Relaxed structures: Fm-3m Mg2Sn(111) on Fm-3m Rb2PbCl6(111)

7 cells of Mg2Sn(111) on 3 of Rb2PbCl6(111), with [2-31] along [1-21]; the film is strained by −1.5% and −1.5% in the plane and +0.8% along its normal. The learned potential PET-MAD placed the film on the substrate, for up to three pairs of terminations. DFT then relaxed up to 6 Å on each side of the interface, with the rest of the substrate held and the rest of the film rigid, and the same atoms of each slab alone.

The interface (72 Cl, 84 Mg, 12 Pb, 24 Rb and 42 Sn atoms), relaxed in r2SCAN+rVV10:
234
Lattice="0 12.4201 0 -10.7561 -6.2101 0 0 0 60.48" pbc="T T F"
Cl -8.944 -5.151 7.346
Cl -7.174 -2.091 7.343
Cl -5.358 1.059 7.346
Cl -3.588 4.119 7.343
Cl -1.773 7.269 7.346
Cl -0.003 10.329 7.343
Cl -8.993 1.053 7.356
Cl -1.823 1.053 7.356
Cl -5.408 7.263 7.356
Rb -3.585 -2.068 7.615
Rb -7.17 4.142 7.615
Rb 0.001 4.142 7.615
Pb -10.753 -6.206 8.761
Pb -7.168 0.004 8.761
Pb -3.583 6.214 8.761
Rb -7.17 -4.137 10.326
Cl -8.942 -1.024 10.28
Cl -5.394 -1.022 10.279
Cl -7.172 2.054 10.282
Rb -3.585 2.073 10.326
Cl -0.001 2.054 10.282
Cl -8.98 5.188 10.279
Cl -5.357 5.186 10.28
Cl -1.809 5.188 10.279
Cl -3.586 8.264 10.282
Rb 0.001 8.283 10.326
Cl -1.771 11.396 10.28
Cl -8.962 -3.106 13.234
Cl -5.379 -3.106 13.234
Rb -7.171 0 13.232
Cl -3.585 0.002 13.234
Rb 0 0 13.232
Cl -8.965 3.104 13.234
Cl -5.377 3.104 13.234
Cl -1.794 3.104 13.234
Cl -7.171 6.212 13.234
Rb -3.585 6.21 13.232
Cl 0 6.212 13.234
Cl -1.791 9.314 13.234
Pb -7.171 -4.14 14.696
Pb -3.585 2.07 14.696
Pb 0 8.28 14.696
Cl -8.962 -5.174 16.159
Cl -7.171 -2.071 16.159
Rb -3.585 -2.07 16.16
Cl -8.965 1.036 16.159
Cl -5.377 1.036 16.159
Cl -1.794 1.036 16.159
Rb -7.171 4.14 16.16
Cl -3.585 4.139 16.159
Rb 0 4.14 16.16
Cl -5.379 7.246 16.159
Cl -1.791 7.246 16.159
Cl 0 10.349 16.159
Rb -7.171 -4.14 19.087
Cl -8.965 -1.036 19.088
Cl -5.377 -1.036 19.088
Cl -1.794 -1.036 19.088
Cl -7.171 2.072 19.088
Rb -3.585 2.07 19.087
Cl 0 2.071 19.088
Cl -8.962 5.174 19.088
Cl -5.379 5.174 19.088
Cl -1.791 5.174 19.088
Cl -3.585 8.282 19.088
Rb 0 8.28 19.087
Pb -3.585 -2.07 20.551
Pb -7.171 4.14 20.551
Pb 0 4.14 20.551
Cl -8.965 -3.104 22.014
Cl -5.377 -3.104 22.014
Rb -7.171 0 22.015
Cl -3.585 -0.001 22.014
Rb 0 0 22.015
Cl -8.962 3.106 22.014
Cl -5.379 3.106 22.014
Cl -1.791 3.106 22.014
Cl -7.171 6.208 22.014
Rb -3.585 6.21 22.015
Cl 0 6.208 22.014
Cl -1.794 9.316 22.014
Rb -10.586 -2.02 24.695
Rb -3.694 -1.918 24.696
Rb -7.267 3.93 24.695
Cl -1.55 1.359 25.133
Cl -3.908 4.147 25.08
Cl -1.65 7.01 25.094
Cl -8.789 6.835 25.237
Cl -5.263 7.548 25.155
Cl -0.389 10.342 25.156
Cl -5.33 0.978 25.312
Cl -7.363 -2.16 25.565
Cl -8.99 1.166 25.609
Pb -3.594 6.218 26.589
Pb -0.05 12.375 26.739
Pb -7.095 0.008 26.979
Rb -3.179 2.359 27.641
Rb -0.516 8.488 27.744
Rb -7.154 7.717 27.781
Cl -3.115 -0.937 28.049
Cl -10.134 -3.51 28.609
Cl -8.704 4.186 28.576
Cl -5.361 5.192 29.396
Cl -1.873 5.151 29.424
Cl -9.388 0.318 29.518
Cl -3.546 8.145 29.464
Cl -6.374 -2.129 29.551
Cl -5.686 1.707 29.562
Mg -3.967 -1.971 29.945
Mg -10.46 -1.802 30.13
Mg -7.061 3.662 30.113
Mg -3.64 6.099 30.996
Mg -6.676 -2.744 31.839
Mg -9.6 0.909 31.835
Mg -5.013 1.727 31.874
Sn -1.61 10.861 31.987
Sn -2.952 3.528 32.67
Sn -6.134 7.015 32.677
Sn -1.478 7.993 32.701
Sn -9.237 -1.884 32.764
Sn -4.457 -0.958 32.767
Sn -7.631 2.738 32.777
Mg -8.647 -4.528 33.705
Mg -7.154 -0.019 33.712
Mg -2.322 0.917 33.686
Mg -5.498 4.457 33.7
Mg -1.012 5.282 33.716
Mg -4.057 8.725 33.703
Mg -10.158 3.587 33.776
Mg -9.185 -1.828 35.629
Mg -7.602 2.644 35.637
Mg -3.028 3.502 35.567
Mg -6.086 7.052 35.573
Mg -1.471 7.939 35.626
Mg -4.535 -0.937 35.661
Mg -10.724 6.149 35.713
Sn -8.656 -4.482 36.685
Sn -7.12 -0.046 36.685
Sn -2.51 0.841 36.685
Sn -10.193 3.503 36.685
Sn -5.583 4.39 36.685
Sn -0.973 5.277 36.685
Sn -4.046 8.825 36.685
Mg -6.607 -2.707 37.675
Mg -9.68 0.842 37.675
Mg -5.07 1.729 37.675
Mg -0.46 2.616 37.675
Mg -8.143 5.278 37.675
Mg -3.534 6.165 37.675
Mg -1.997 10.601 37.675
Mg -8.656 -4.481 39.615
Mg -7.12 -0.045 39.615
Mg -2.51 0.842 39.615
Mg -10.193 3.503 39.615
Mg -5.583 4.39 39.615
Mg -0.973 5.278 39.615
Mg -4.046 8.826 39.615
Sn -6.607 -2.707 40.606
Sn -9.681 0.841 40.606
Sn -5.071 1.728 40.606
Sn -0.461 2.616 40.606
Sn -8.144 5.277 40.606
Sn -3.534 6.164 40.606
Sn -1.998 10.6 40.606
Mg -9.168 -1.82 41.596
Mg -4.558 -0.932 41.596
Mg -7.631 2.616 41.596
Mg -3.021 3.503 41.596
Mg -10.704 6.165 41.596
Mg -6.095 7.052 41.596
Mg -1.485 7.939 41.596
Mg -6.607 -2.707 43.535
Mg -9.681 0.842 43.535
Mg -5.071 1.729 43.535
Mg -0.461 2.616 43.535
Mg -8.144 5.278 43.535
Mg -3.534 6.165 43.535
Mg -1.998 10.601 43.535
Sn -9.168 -1.82 44.526
Sn -4.559 -0.933 44.526
Sn -7.632 2.616 44.526
Sn -3.022 3.503 44.526
Sn -10.705 6.164 44.526
Sn -6.095 7.051 44.526
Sn -1.485 7.938 44.526
Mg -8.655 -4.481 45.516
Mg -7.119 -0.045 45.516
Mg -2.509 0.842 45.516
Mg -10.192 3.503 45.516
Mg -5.582 4.39 45.516
Mg -0.973 5.278 45.516
Mg -4.046 8.826 45.516
Mg -9.168 -1.82 47.456
Mg -4.559 -0.932 47.456
Mg -7.632 2.616 47.456
Mg -3.022 3.503 47.456
Mg -10.705 6.165 47.456
Mg -6.095 7.052 47.456
Mg -1.486 7.939 47.456
Sn -8.656 -4.482 48.447
Sn -7.12 -0.046 48.447
Sn -2.51 0.841 48.447
Sn -10.193 3.503 48.447
Sn -5.583 4.39 48.447
Sn -0.973 5.277 48.447
Sn -4.046 8.825 48.447
Mg -6.607 -2.71 49.461
Mg -9.68 0.839 49.461
Mg -5.071 1.726 49.461
Mg -0.461 2.613 49.461
Mg -8.144 5.275 49.461
Mg -3.534 6.162 49.461
Mg -1.997 10.598 49.461
Mg -8.655 -4.484 51.339
Mg -7.119 -0.048 51.339
Mg -2.509 0.839 51.339
Mg -10.192 3.501 51.339
Mg -5.582 4.388 51.339
Mg -0.972 5.275 51.339
Mg -4.045 8.824 51.339
Sn -6.605 -2.708 52.433
Sn -9.678 0.841 52.433
Sn -5.069 1.728 52.433
Sn -0.459 2.615 52.433
Sn -8.142 5.276 52.433
Sn -3.532 6.163 52.433
Sn -1.995 10.599 52.433
Mg -9.167 -1.822 53.128
Mg -4.557 -0.935 53.128
Mg -7.631 2.614 53.128
Mg -3.021 3.501 53.128
Mg -10.704 6.163 53.128
Mg -6.094 7.05 53.128
Mg -1.484 7.937 53.128

The strained slab of Fm-3m Mg2Sn(111) alone (84 Mg and 42 Sn atoms), relaxed in r2SCAN+rVV10:
126
Lattice="0 12.4201 0 -10.7561 -6.2101 0 0 0 34.56" pbc="T T F"
Mg -6.608 -2.711 6.713
Mg -9.681 0.838 6.714
Mg -5.072 1.724 6.715
Mg -0.461 2.612 6.715
Mg -8.145 5.274 6.715
Mg -3.534 6.161 6.714
Mg -1.997 10.596 6.715
Sn -9.171 -1.824 7.414
Sn -4.561 -0.938 7.414
Sn -7.635 2.611 7.414
Sn -3.025 3.498 7.414
Sn -10.709 6.16 7.414
Sn -6.098 7.047 7.414
Sn -1.488 7.934 7.414
Mg -8.656 -4.487 8.507
Mg -7.121 -0.053 8.507
Mg -2.509 0.836 8.507
Mg -10.193 3.498 8.507
Mg -5.584 4.383 8.507
Mg -0.973 5.272 8.507
Mg -4.046 8.82 8.507
Mg -9.168 -1.825 10.383
Mg -4.558 -0.937 10.382
Mg -7.632 2.611 10.382
Mg -3.022 3.498 10.382
Mg -10.705 6.16 10.382
Mg -6.095 7.046 10.382
Mg -1.485 7.934 10.382
Sn -8.659 -4.486 11.404
Sn -7.122 -0.05 11.404
Sn -2.513 0.837 11.404
Sn -10.196 3.499 11.404
Sn -5.586 4.386 11.404
Sn -0.976 5.273 11.404
Sn -4.049 8.822 11.404
Mg -6.61 -2.711 12.394
Mg -9.683 0.838 12.394
Mg -5.073 1.725 12.394
Mg -0.463 2.612 12.394
Mg -8.146 5.274 12.394
Mg -3.536 6.161 12.394
Mg -2 10.597 12.394
Mg -8.659 -4.485 14.333
Mg -7.122 -0.049 14.333
Mg -2.513 0.838 14.333
Mg -10.196 3.5 14.333
Mg -5.586 4.387 14.333
Mg -0.976 5.274 14.333
Mg -4.049 8.822 14.333
Sn -6.61 -2.711 15.324
Sn -9.684 0.837 15.324
Sn -5.074 1.725 15.324
Sn -0.464 2.612 15.324
Sn -8.147 5.273 15.324
Sn -3.537 6.16 15.324
Sn -2.001 10.596 15.324
Mg -9.171 -1.823 16.314
Mg -4.561 -0.936 16.314
Mg -7.634 2.612 16.314
Mg -3.024 3.5 16.314
Mg -10.707 6.161 16.314
Mg -6.097 7.048 16.314
Mg -1.488 7.935 16.314
Mg -6.61 -2.71 18.253
Mg -9.684 0.838 18.253
Mg -5.074 1.725 18.253
Mg -0.464 2.612 18.253
Mg -8.147 5.274 18.253
Mg -3.537 6.161 18.253
Mg -2.001 10.597 18.253
Sn -9.171 -1.824 19.244
Sn -4.561 -0.937 19.244
Sn -7.635 2.612 19.244
Sn -3.025 3.499 19.244
Sn -10.708 6.16 19.244
Sn -6.098 7.047 19.244
Sn -1.488 7.935 19.244
Mg -8.658 -4.485 20.235
Mg -7.122 -0.049 20.235
Mg -2.512 0.838 20.235
Mg -10.195 3.5 20.235
Mg -5.585 4.387 20.235
Mg -0.975 5.274 20.235
Mg -4.049 8.822 20.235
Mg -9.171 -1.823 22.174
Mg -4.562 -0.936 22.174
Mg -7.635 2.612 22.174
Mg -3.025 3.5 22.174
Mg -10.708 6.161 22.174
Mg -6.098 7.048 22.174
Mg -1.488 7.935 22.174
Sn -8.659 -4.486 23.165
Sn -7.122 -0.05 23.165
Sn -2.513 0.837 23.165
Sn -10.196 3.499 23.165
Sn -5.586 4.386 23.165
Sn -0.976 5.273 23.165
Sn -4.049 8.822 23.165
Mg -6.61 -2.714 24.18
Mg -9.683 0.835 24.18
Mg -5.073 1.722 24.18
Mg -0.464 2.609 24.18
Mg -8.147 5.271 24.18
Mg -3.537 6.158 24.18
Mg -2 10.594 24.18
Mg -8.658 -4.487 26.057
Mg -7.122 -0.051 26.057
Mg -2.512 0.836 26.057
Mg -10.195 3.497 26.057
Mg -5.585 4.384 26.057
Mg -0.975 5.271 26.057
Mg -4.048 8.82 26.057
Sn -6.608 -2.712 27.152
Sn -9.681 0.837 27.152
Sn -5.071 1.724 27.152
Sn -0.462 2.611 27.152
Sn -8.145 5.273 27.152
Sn -3.535 6.16 27.152
Sn -1.998 10.596 27.152
Mg -9.17 -1.825 27.846
Mg -4.56 -0.938 27.846
Mg -7.633 2.61 27.846
Mg -3.024 3.498 27.846
Mg -10.707 6.159 27.846
Mg -6.097 7.046 27.846
Mg -1.487 7.933 27.846
